Relaxed structures: GaSb/GaAs0.875Sb0.125 on GaAs0.4375Sb0.5625(001)

Each layer is strained to the substrate's lattice, and an alloy is one quasirandom cell.

Bulk GaAs0.875Sb0.125, strained in its (001) plane (GaAs0.875Sb0.125), relaxed in r2SCAN+rVV10:
{"group": "C2", "cell": {"a": 11.818, "b": 11.818, "c": 11.052, "beta": 90.0}, "sites": [["As", "4c", 0.1233, 0.1247, 0.6226], ["As", "4c", 0.1234, 0.1255, 0.1275], ["As", "4c", 0.1245, 0.8767, 0.3771], ["As", "4c", 0.125, 0.3728, 0.8723], ["As", "4c", 0.1252, 0.3732, 0.3778], ["As", "4c", 0.1254, 0.8771, 0.873], ["As", "4c", 0.1268, 0.6254, 0.6228], ["Ga", "2a", 0, 0.0014, 0], ["Ga", "2a", 0, 0.4883, 0], ["Ga", "2b", 0, 0.002, 0.5], ["Ga", "2b", 0, 0.5003, 0.5], ["Ga", "4c", 0.0006, 0.2486, 0.7473], ["Ga", "4c", 0.0057, 0.7555, 0.7438], ["Ga", "4c", 0.244, 0.9955, 0.7411], ["Ga", "4c", 0.2445, 0.2549, 0.0061], ["Ga", "4c", 0.2492, 0.249, 0.5021], ["Ga", "4c", 0.2496, 0.0004, 0.2505], ["Sb", "4c", 0.1264, 0.6246, 0.1272]]}

A superlattice of the two layers (21 As, 48 Ga and 27 Sb atoms), relaxed in r2SCAN:
96
Lattice="8.3566 0 0 0 8.3566 0 0 0 35.426" pbc="T T T"
Ga 0.001 4.189 0.736
Ga 4.177 4.18 0.719
Ga 4.149 0 0.757
Ga 0.027 8.344 0.773
Sb 2.093 4.183 2.307
Sb 6.262 4.183 2.302
Sb 6.262 8.352 2.307
Sb 2.093 8.351 2.357
Ga 2.09 2.099 3.891
Ga 6.266 2.089 3.874
Ga 2.093 6.256 3.9
Ga 6.263 6.267 3.882
Sb 4.182 2.092 5.456
Sb 8.352 2.092 5.453
Sb 4.182 6.263 5.464
Sb 8.352 6.263 5.457
Ga 4.178 0.001 7.027
Ga 8.355 0 7.024
Ga 4.18 4.175 7.032
Ga 8.353 4.176 7.029
Sb 2.088 0 8.598
Sb 6.268 0 8.597
Sb 2.088 4.177 8.598
Sb 6.268 4.177 8.598
Ga 2.088 2.089 10.171
Ga 6.267 2.091 10.166
Ga 2.088 6.266 10.17
Ga 6.267 6.264 10.164
Sb 4.182 2.092 11.737
Sb 8.352 2.092 11.738
Sb 4.182 6.263 11.736
Sb 8.352 6.262 11.735
Ga 4.191 -0.001 13.297
Ga 4.179 4.177 13.314
Ga 8.356 4.178 13.314
Ga 8.342 8.354 13.297
Sb 2.088 8.353 14.834
Sb 2.089 4.18 14.885
Sb 6.268 4.18 14.891
Sb 6.267 8.354 14.889
Ga 2.087 2.061 16.419
Ga 2.093 6.294 16.426
Ga 6.27 2.089 16.461
Ga 6.263 6.266 16.469
Sb 0.022 2.071 18.011
Sb 4.157 2.066 18.003
Sb 0.021 6.291 18.008
Sb 4.156 6.286 18.014
Ga 0.102 4.183 19.541
Ga 4.07 4.175 19.538
Ga 0.01 0.001 19.624
Ga 4.172 0.001 19.622
As 6.265 -0.001 20.991
As 2.09 4.181 20.997
Sb 6.262 4.184 20.969
As 2.094 8.354 20.997
Ga 6.26 2.006 22.418
Ga 2.096 2.083 22.36
Ga 2.091 6.274 22.374
Ga 6.266 6.357 22.432
As 0.011 2.073 23.718
As 4.168 2.075 23.763
As 0.011 6.284 23.76
As 4.168 6.285 23.767
Ga 0.016 0.024 25.101
Ga 4.163 0.002 25.136
Ga 0 4.154 25.078
Ga 4.182 4.179 25.115
As 2.07 0.016 26.463
As 6.288 0.015 26.466
As 2.071 4.163 26.457
As 6.29 4.164 26.463
Ga 2.082 2.075 27.843
Ga 2 6.28 27.771
Ga 6.364 6.267 27.798
Ga 6.275 2.09 27.865
As 0.017 2.081 29.224
As 4.161 2.073 29.223
As 0.021 6.281 29.228
Sb 4.166 6.275 29.228
Ga 0.011 0.014 30.63
Ga 4.082 4.078 30.638
Ga 0.086 4.174 30.566
Ga 4.174 0.09 30.702
As 2.076 0.022 32.039
As 6.285 0.025 32.038
As 2.067 4.158 32.045
Sb 6.28 4.162 32.048
Ga 2.063 2.082 33.432
Ga 2.088 6.277 33.393
Ga 6.291 1.998 33.507
Ga 6.266 6.367 33.465
As 0.017 2.067 34.849
As 4.161 2.069 34.801
As 0.016 6.289 34.797
As 4.16 6.291 34.794
